Relaxed surfaces of AgZrNS (Pmn21)

Miller indices refer to the conventional cell with roughly a = 4.2 Å, b = 9.2 Å, c = 3.6 Å. A slab's termination, or an adsorbate's site, needn't be the most stable one. Unless it was free, the lattice is the bulk crystal's, which may come from another functional.

A (010) slab (8 Ag, 8 N, 8 S and 8 Zr atoms), relaxed in r2SCAN:
32
Lattice="3.6133 0 0 0 8.3528 0 0 0 32.4195" pbc="T T F"
Ag 2.458 0.001 8.138
Ag 0.649 4.178 8.405
S 0.649 1.843 8.619
S 0.649 6.512 8.62
Zr 2.457 2.075 10.659
Zr 2.457 6.281 10.661
N 2.458 0.002 11.248
N 2.458 4.178 11.21
N 0.649 2.089 11.845
N 0.649 6.268 11.847
Zr 0.65 0.002 12.417
Zr 0.651 4.177 12.394
S 2.459 0.005 14.405
S 2.457 4.174 14.383
Ag 1.687 2.094 15.604
Ag 1.686 6.261 15.587
Ag 3.493 0.006 16.786
Ag 3.494 4.173 16.769
S 0.65 2.093 17.99
S 0.652 6.262 17.967
Zr 2.457 2.089 19.979
Zr 2.457 6.264 19.956
N 2.455 4.178 20.527
N 2.455 8.352 20.526
N 0.651 6.265 21.125
N 0.651 2.089 21.162
Zr 0.651 4.192 21.713
Zr 0.651 8.338 21.712
S 2.456 4.423 23.754
S 2.456 8.107 23.752
Ag 2.456 2.089 23.968
Ag 0.651 6.265 24.235
